Relaxed structures from a DFT study of GaMe3 adsorbed on θ-TaN(0001), with a full layer of NH in the places of the next N

They can include metastable forms and reference structures, such as a clean host or a free molecule. Learned potentials proposed many of the starting structures, and made any amorphous part.

A slab (C3GaH21N48Ta48), relaxed in r2SCAN+rVV10 with the first 36 atoms held:
121
Lattice="10.1499 0 0 -5.0749 8.79 0 0 0 32" pbc="T T F"
Ta 0 0 5
Ta 5.075 0 5
Ta 2.537 1.465 5
Ta 7.612 1.465 5
Ta 0 2.93 5
Ta 5.075 2.93 5
Ta -2.537 4.395 5
Ta 2.537 4.395 5
Ta 0 5.86 5
Ta 5.075 5.86 5
Ta -2.537 7.325 5
Ta 2.537 7.325 5
N 3.383 0 6.44
N 8.458 0 6.44
N 0.846 1.465 6.44
N 5.921 1.465 6.44
N -1.692 2.93 6.44
N 3.383 2.93 6.44
N 0.846 4.395 6.44
N 5.921 4.395 6.44
N -1.692 5.86 6.44
N 3.383 5.86 6.44
N -4.229 7.325 6.44
N 0.846 7.325 6.44
Ta 0 0 7.88
Ta 5.075 0 7.88
Ta 2.537 1.465 7.88
Ta 7.612 1.465 7.88
Ta 0 2.93 7.88
Ta 5.075 2.93 7.88
Ta -2.537 4.395 7.88
Ta 2.537 4.395 7.88
Ta 0 5.86 7.88
Ta 5.075 5.86 7.88
Ta -2.537 7.325 7.88
Ta 2.537 7.325 7.88
N 3.382 -0.001 9.312
N 8.457 0 9.312
N 0.845 1.465 9.312
N 5.92 1.464 9.313
N -1.693 2.93 9.314
N 3.383 2.929 9.312
N 0.846 4.395 9.313
N 5.922 4.395 9.314
N -1.692 5.859 9.314
N 3.383 5.86 9.312
N -4.229 7.325 9.313
N 0.845 7.324 9.312
Ta 10.148 0 10.769
Ta 2.537 1.464 10.769
Ta 7.611 1.465 10.77
Ta -0.002 2.93 10.77
Ta 5.075 2.929 10.77
Ta 2.538 4.394 10.769
Ta 7.611 4.394 10.775
Ta -0.002 5.857 10.77
Ta 5.075 5.859 10.77
Ta -2.539 7.322 10.77
Ta 2.536 7.324 10.769
Ta -0.002 8.788 10.769
N 8.456 0 12.174
N 0.845 1.466 12.173
N 5.918 1.461 12.173
N 3.384 2.928 12.174
N 8.457 2.931 12.18
N 0.848 4.394 12.173
N 5.921 4.394 12.18
N -1.693 5.858 12.18
N 3.384 5.86 12.173
N 0.845 7.322 12.174
N 5.918 7.327 12.173
N -1.694 8.788 12.174
Ta 10.145 0.005 13.634
Ta 2.536 1.463 13.637
Ta 7.606 1.465 13.636
Ta 0 2.933 13.636
Ta 5.077 2.925 13.636
Ta 2.543 4.393 13.634
Ta 0 5.853 13.636
Ta 5.077 5.862 13.636
Ta -2.544 7.322 13.636
Ta 2.536 7.323 13.637
Ta -0.005 8.782 13.634
Ta 7.611 4.394 13.662
N 3.382 0.001 14.871
N 8.457 0.002 14.87
N 0.846 1.468 14.871
N 5.915 1.456 14.863
N -1.685 2.919 14.88
N 3.385 2.93 14.87
N 0.857 4.396 14.863
N 5.907 4.396 14.88
N -1.685 5.873 14.881
N 3.385 5.862 14.871
N -4.234 7.336 14.862
N 0.847 7.325 14.871
H 3.392 0.019 15.883
H 5.912 1.45 15.873
H 0.856 1.462 15.883
H -1.624 2.827 15.886
H 3.374 2.936 15.883
H 0.875 4.403 15.873
H 5.794 4.401 15.885
H 3.374 5.868 15.883
H -1.623 5.98 15.884
H 0.857 7.342 15.883
H -4.239 7.355 15.872
H 3.392 8.785 15.883
H 7.178 1.875 17.593
H 5.637 2.761 17.587
H -0.124 3.527 17.6
H -0.13 5.305 17.585
H 5.627 6.052 17.588
H -2.985 6.946 17.595
Ga -2.541 4.412 17.862
C 6.633 2.713 18.031
C -0.583 4.419 18.033
C 6.624 6.104 18.032
H 6.508 2.502 19.099
H -0.339 4.429 19.101
H 6.497 6.314 19.1

A slab (C3GaH21N48Ta48), relaxed in r2SCAN+rVV10 with the first 36 atoms held:
121
Lattice="10.1499 0 0 -5.0749 8.79 0 0 0 32" pbc="T T F"
Ta 0 0 5
Ta 5.075 0 5
Ta 2.537 1.465 5
Ta 7.612 1.465 5
Ta 0 2.93 5
Ta 5.075 2.93 5
Ta -2.537 4.395 5
Ta 2.537 4.395 5
Ta 0 5.86 5
Ta 5.075 5.86 5
Ta -2.537 7.325 5
Ta 2.537 7.325 5
N 3.383 0 6.44
N 8.458 0 6.44
N 0.846 1.465 6.44
N 5.921 1.465 6.44
N -1.692 2.93 6.44
N 3.383 2.93 6.44
N 0.846 4.395 6.44
N 5.921 4.395 6.44
N -1.692 5.86 6.44
N 3.383 5.86 6.44
N -4.229 7.325 6.44
N 0.846 7.325 6.44
Ta 0 0 7.88
Ta 5.075 0 7.88
Ta 2.537 1.465 7.88
Ta 7.612 1.465 7.88
Ta 0 2.93 7.88
Ta 5.075 2.93 7.88
Ta -2.537 4.395 7.88
Ta 2.537 4.395 7.88
Ta 0 5.86 7.88
Ta 5.075 5.86 7.88
Ta -2.537 7.325 7.88
Ta 2.537 7.325 7.88
N 3.382 -0.001 9.314
N 8.458 0 9.312
N 0.846 1.465 9.313
N 5.92 1.464 9.313
N -1.691 2.929 9.312
N 3.382 2.929 9.313
N 0.845 4.395 9.314
N 5.92 4.394 9.312
N -1.692 5.86 9.313
N 3.383 5.859 9.312
N -4.229 7.324 9.313
N 0.845 7.325 9.313
Ta 0.001 0 10.77
Ta 2.535 1.464 10.771
Ta 7.61 1.463 10.767
Ta -0.001 2.931 10.77
Ta 5.073 2.926 10.769
Ta 2.537 4.395 10.771
Ta 7.612 4.394 10.768
Ta -0.001 5.859 10.773
Ta 5.076 5.859 10.768
Ta -2.538 7.324 10.774
Ta 2.538 7.323 10.768
Ta -0.003 8.786 10.77
N 8.458 0.001 12.17
N 0.842 1.47 12.175
N 5.917 1.459 12.172
N 3.383 2.928 12.174
N 8.455 2.931 12.174
N 0.842 4.402 12.181
N 5.924 4.391 12.174
N -1.692 5.859 12.18
N 3.389 5.858 12.173
N -4.221 7.325 12.181
N 0.842 7.32 12.174
N -1.697 8.783 12.179
Ta -0.002 0.003 13.635
Ta 2.531 1.467 13.638
Ta 7.607 1.466 13.632
Ta -0.006 2.94 13.64
Ta 5.075 2.925 13.638
Ta 2.541 4.392 13.641
Ta 7.606 4.391 13.627
Ta 5.084 5.855 13.635
Ta 2.544 7.322 13.628
Ta -0.009 8.779 13.636
Ta -0.011 5.855 13.655
Ta -2.538 7.307 13.663
N 0.873 7.335 14.839
N 3.382 0.021 14.868
N 8.458 0.004 14.862
N 0.844 1.465 14.869
N 5.922 1.463 14.866
N 3.386 2.931 14.871
N 8.456 2.924 14.867
N 0.858 4.392 14.875
N 5.919 4.391 14.874
N 3.381 5.863 14.865
N 5.899 7.331 14.856
N -1.649 5.925 15.023
H -1.988 5.105 15.559
H 0.866 7.337 15.848
H 3.387 0.041 15.88
H 0.837 1.471 15.881
H 5.935 1.461 15.878
H 3.383 2.931 15.883
H 8.467 2.873 15.878
H 0.852 4.414 15.887
H 5.891 4.395 15.886
H 3.386 5.887 15.877
H -4.235 7.336 15.865
H 3.381 8.787 15.875
Ga -1.503 6.399 17.244
H -3.316 8.339 17.393
H 0.208 8.414 17.431
H -0.644 3.913 17.508
H 7.734 3.952 17.573
H 6.084 6.762 17.722
H 1.064 6.88 17.71
C -1.505 4.494 17.849
C -3.151 7.352 17.834
C 0.111 7.404 17.837
H -1.471 4.504 18.943
H -3.017 7.508 18.911
H -0.038 7.513 18.917

A slab (C3GaH21N48Ta48), relaxed in r2SCAN+rVV10 with the first 36 atoms held:
121
Lattice="10.1499 0 0 -5.0749 8.79 0 0 0 32" pbc="T T F"
Ta 0 0 5
Ta 5.075 0 5
Ta 2.537 1.465 5
Ta 7.612 1.465 5
Ta 0 2.93 5
Ta 5.075 2.93 5
Ta -2.537 4.395 5
Ta 2.537 4.395 5
Ta 0 5.86 5
Ta 5.075 5.86 5
Ta -2.537 7.325 5
Ta 2.537 7.325 5
N 3.383 0 6.44
N 8.458 0 6.44
N 0.846 1.465 6.44
N 5.921 1.465 6.44
N -1.692 2.93 6.44
N 3.383 2.93 6.44
N 0.846 4.395 6.44
N 5.921 4.395 6.44
N -1.692 5.86 6.44
N 3.383 5.86 6.44
N -4.229 7.325 6.44
N 0.846 7.325 6.44
Ta 0 0 7.88
Ta 5.075 0 7.88
Ta 2.537 1.465 7.88
Ta 7.612 1.465 7.88
Ta 0 2.93 7.88
Ta 5.075 2.93 7.88
Ta -2.537 4.395 7.88
Ta 2.537 4.395 7.88
Ta 0 5.86 7.88
Ta 5.075 5.86 7.88
Ta -2.537 7.325 7.88
Ta 2.537 7.325 7.88
N 3.383 -0.001 9.313
N 8.458 0 9.313
N 0.846 1.464 9.313
N 5.92 1.465 9.313
N -1.692 2.929 9.312
N 3.383 2.93 9.313
N 0.846 4.394 9.313
N 5.92 4.394 9.313
N -1.692 5.859 9.312
N 3.383 5.859 9.313
N -4.23 7.324 9.313
N 0.845 7.325 9.313
Ta 5.074 0 10.77
Ta 2.537 1.464 10.771
Ta 7.611 1.464 10.77
Ta 0 2.928 10.77
Ta 5.074 2.929 10.772
Ta 2.537 4.394 10.771
Ta 7.611 4.393 10.769
Ta 0 5.859 10.77
Ta 5.073 5.858 10.77
Ta -2.539 7.323 10.769
Ta 2.536 7.324 10.77
Ta 5.074 8.788 10.77
N 8.457 0 12.174
N 0.846 1.463 12.175
N 5.919 1.466 12.177
N -1.69 2.929 12.173
N 3.383 2.929 12.178
N 0.846 4.394 12.175
N 5.921 4.394 12.176
N -1.691 5.859 12.174
N 3.382 5.86 12.175
N 0.844 7.326 12.175
N 5.919 7.323 12.175
N -1.693 8.787 12.175
Ta 5.071 0.002 13.638
Ta 2.538 1.46 13.637
Ta 7.612 1.466 13.636
Ta 0.003 2.926 13.638
Ta 5.073 2.931 13.649
Ta -2.535 4.39 13.632
Ta 2.537 4.395 13.641
Ta 0 5.859 13.637
Ta 5.071 5.856 13.637
Ta -2.541 7.319 13.637
Ta 2.534 7.326 13.636
Ta 5.074 8.787 13.637
N 8.459 0.002 14.87
N 0.846 1.464 14.872
N 5.927 1.463 14.87
N -1.688 2.932 14.87
N 3.377 2.928 14.876
N 0.843 4.396 14.872
N 5.925 4.401 14.873
N -1.691 5.86 14.87
N 3.383 5.868 14.867
N -4.228 7.325 14.871
N 0.845 7.327 14.871
N -1.694 8.786 14.871
H 8.46 0.006 15.882
H 5.944 1.449 15.879
H 0.845 1.468 15.884
H -1.681 2.933 15.882
H 3.322 2.903 15.886
H 0.814 4.412 15.884
H 6.066 4.485 15.871
H -1.684 5.867 15.882
H 3.383 5.888 15.877
H -4.228 7.345 15.883
H 0.847 7.33 15.883
H -1.697 8.761 15.883
H 4.294 1.438 17.394
H 2.486 4.448 17.365
H 7.43 4.351 17.709
H 6.509 5.869 17.698
Ga 4.903 3.859 18.024
H 5.924 1.475 18.09
H 3.253 5.862 18.112
C 4.921 1.898 18.161
C 3.168 4.774 18.155
C 6.583 4.879 18.152
H 4.504 1.612 19.132
H 2.703 4.511 19.11
H 6.807 5.023 19.215

A slab (C3GaH21N48Ta48), relaxed in rev-vdW-DF2 with the first 36 atoms held:
121
Lattice="10.1844 0 0 -5.0922 8.8199 0 0 0 32.1088" pbc="T T F"
Ta 0 0 5.017
Ta 5.092 0 5.017
Ta 2.546 1.47 5.017
Ta 7.638 1.47 5.017
Ta 0 2.94 5.017
Ta 5.092 2.94 5.017
Ta -2.546 4.41 5.017
Ta 2.546 4.41 5.017
Ta 0 5.88 5.017
Ta 5.092 5.88 5.017
Ta -2.546 7.35 5.017
Ta 2.546 7.35 5.017
N 3.394 0 6.462
N 8.487 0 6.462
N 0.849 1.47 6.462
N 5.941 1.47 6.462
N -1.698 2.94 6.462
N 3.395 2.94 6.462
N 0.849 4.41 6.462
N 5.941 4.41 6.462
N -1.698 5.88 6.462
N 3.394 5.88 6.462
N -4.243 7.35 6.462
N 0.849 7.35 6.462
Ta 0 0 7.907
Ta 5.092 0 7.907
Ta 2.546 1.47 7.907
Ta 7.638 1.47 7.907
Ta 0 2.94 7.907
Ta 5.092 2.94 7.907
Ta -2.546 4.41 7.907
Ta 2.546 4.41 7.907
Ta 0 5.88 7.907
Ta 5.092 5.88 7.907
Ta -2.546 7.35 7.907
Ta 2.546 7.35 7.907
N 3.394 0 9.344
N 8.486 0 9.344
N 0.848 1.47 9.344
N 5.941 1.47 9.344
N -1.698 2.94 9.345
N 3.395 2.94 9.344
N 0.849 4.41 9.345
N 5.942 4.41 9.345
N -1.698 5.879 9.345
N 3.395 5.88 9.344
N -4.244 7.35 9.344
N 0.848 7.349 9.344
Ta 10.183 0 10.805
Ta 2.546 1.469 10.806
Ta 7.637 1.47 10.806
Ta -0.001 2.94 10.806
Ta 5.093 2.939 10.806
Ta -2.547 4.409 10.81
Ta 2.546 4.409 10.805
Ta -0.001 5.878 10.806
Ta 5.093 5.879 10.806
Ta -2.547 7.348 10.806
Ta 2.545 7.349 10.806
Ta -0.001 8.818 10.805
N 3.394 -0.001 12.214
N 8.486 0 12.214
N 0.849 1.471 12.214
N 5.94 1.468 12.214
N -1.698 2.941 12.22
N 3.396 2.939 12.214
N 0.851 4.41 12.214
N 5.942 4.41 12.22
N -1.698 5.879 12.219
N 3.396 5.881 12.214
N 0.849 7.349 12.214
N -4.245 7.352 12.214
Ta 10.181 0.003 13.679
Ta 2.545 1.469 13.682
Ta 7.635 1.469 13.681
Ta 0.001 2.942 13.681
Ta 5.094 2.936 13.681
Ta -2.547 4.409 13.7
Ta 2.55 4.409 13.679
Ta 0.001 5.876 13.681
Ta 5.094 5.881 13.681
Ta -2.55 7.348 13.681
Ta 2.546 7.349 13.682
Ta -0.003 8.815 13.679
N 3.394 0.001 14.922
N 8.487 0.001 14.922
N 0.849 1.472 14.922
N 5.937 1.464 14.915
N -1.692 2.932 14.928
N 3.396 2.941 14.922
N 0.858 4.411 14.915
N 5.931 4.411 14.928
N -1.692 5.89 14.928
N 3.396 5.882 14.922
N -4.247 7.358 14.915
N 0.85 7.35 14.922
H 3.402 0.015 15.944
H 0.858 1.468 15.944
H 5.933 1.457 15.935
H -1.646 2.862 15.945
H 3.389 2.945 15.944
H 0.875 4.416 15.935
H 5.848 4.418 15.945
H 3.388 5.887 15.944
H -1.644 5.969 15.944
H -4.251 7.375 15.935
H 0.858 7.364 15.944
H 3.403 8.817 15.944
H 7.209 1.871 17.732
H 5.654 2.765 17.739
H -0.121 3.518 17.738
H -0.121 5.311 17.736
H 5.655 6.064 17.737
H -2.976 6.96 17.737
Ga -2.542 4.415 18.063
C 6.654 2.702 18.192
C -0.565 4.415 18.194
C -3.531 6.128 18.194
H 6.521 2.463 19.261
H -0.292 4.416 19.262
H -3.667 6.364 19.263

A slab (C3GaH21N48Ta48), relaxed in vdW-DF2 with the first 36 atoms held:
121
Lattice="10.427 0 0 -5.2135 9.03 0 0 0 32.8736" pbc="T T F"
Ta 0 0 5.137
Ta 5.214 0 5.137
Ta 2.606 1.505 5.137
Ta 7.82 1.505 5.137
Ta 0 3.01 5.137
Ta 5.214 3.01 5.137
Ta -2.606 4.515 5.137
Ta 2.606 4.515 5.137
Ta 0 6.02 5.137
Ta 5.213 6.02 5.137
Ta -2.606 7.525 5.137
Ta 2.606 7.525 5.137
N 3.475 0 6.616
N 8.689 0 6.616
N 0.869 1.505 6.616
N 6.083 1.505 6.616
N -1.738 3.01 6.616
N 3.475 3.01 6.616
N 0.869 4.515 6.616
N 6.083 4.515 6.616
N -1.738 6.02 6.616
N 3.475 6.02 6.616
N -4.345 7.525 6.616
N 0.869 7.525 6.616
Ta 0 0 8.095
Ta 5.214 0 8.095
Ta 2.606 1.505 8.095
Ta 7.82 1.505 8.095
Ta 0 3.01 8.095
Ta 5.214 3.01 8.095
Ta -2.606 4.515 8.095
Ta 2.606 4.515 8.095
Ta 0 6.02 8.095
Ta 5.213 6.02 8.095
Ta -2.606 7.525 8.095
Ta 2.606 7.525 8.095
N 3.475 -0.001 9.566
N 8.689 0 9.566
N 0.868 1.505 9.566
N 6.082 1.504 9.566
N -1.739 3.01 9.567
N 3.475 3.009 9.566
N 0.869 4.514 9.566
N 6.083 4.514 9.566
N -1.738 6.019 9.567
N 3.475 6.02 9.566
N -4.345 7.525 9.566
N 0.869 7.524 9.566
Ta 10.426 0 11.064
Ta 2.606 1.504 11.065
Ta 7.819 1.505 11.065
Ta -0.001 3.01 11.065
Ta 5.214 3.009 11.065
Ta 2.607 4.514 11.064
Ta 7.819 4.514 11.068
Ta -0.001 6.018 11.065
Ta 5.214 6.019 11.065
Ta -2.608 7.523 11.065
Ta 2.606 7.524 11.065
Ta -0.001 9.028 11.064
N 8.688 0 12.506
N 0.868 1.506 12.506
N 6.081 1.502 12.505
N -1.739 3.01 12.51
N 3.476 3.009 12.506
N 0.871 4.514 12.505
N 6.083 4.514 12.51
N -1.739 6.019 12.509
N 3.476 6.02 12.506
N -4.346 7.526 12.505
N 0.868 7.523 12.506
N -1.739 9.029 12.506
Ta 10.424 0.003 14.009
Ta 2.606 1.504 14.011
Ta 7.816 1.505 14.009
Ta 0 3.012 14.009
Ta 5.215 3.006 14.009
Ta 2.61 4.514 14.008
Ta 7.819 4.514 14.025
Ta 0 6.015 14.009
Ta 5.215 6.021 14.009
Ta -2.611 7.523 14.009
Ta 2.606 7.524 14.011
Ta -0.003 9.025 14.008
N 3.475 0 15.26
N 8.688 0.002 15.26
N 0.869 1.507 15.26
N 6.079 1.499 15.255
N -1.733 3.003 15.265
N 3.477 3.01 15.26
N 0.876 4.516 15.255
N 6.073 4.516 15.265
N -1.733 6.029 15.265
N 3.477 6.021 15.26
N -4.348 7.532 15.255
N 0.869 7.525 15.26
H 3.48 0.01 16.277
H 0.875 1.505 16.278
H 6.075 1.492 16.27
H -1.695 2.942 16.278
H 3.471 3.013 16.278
H 0.89 4.519 16.27
H 6.004 4.519 16.278
H 3.472 6.025 16.278
H -1.696 6.093 16.278
H -4.352 7.545 16.271
H 0.875 7.534 16.278
H 3.479 9.029 16.278
H 7.364 1.934 18.193
H 5.827 2.836 18.193
H -0.165 3.583 18.177
H -0.151 5.365 18.204
H 5.851 6.168 18.19
H -3.026 7.046 18.179
Ga 7.831 4.487 18.569
C 6.809 2.748 18.664
C -0.579 4.47 18.662
C -3.591 6.243 18.657
H 6.658 2.49 19.717
H -0.279 4.451 19.714
H -3.734 6.509 19.709
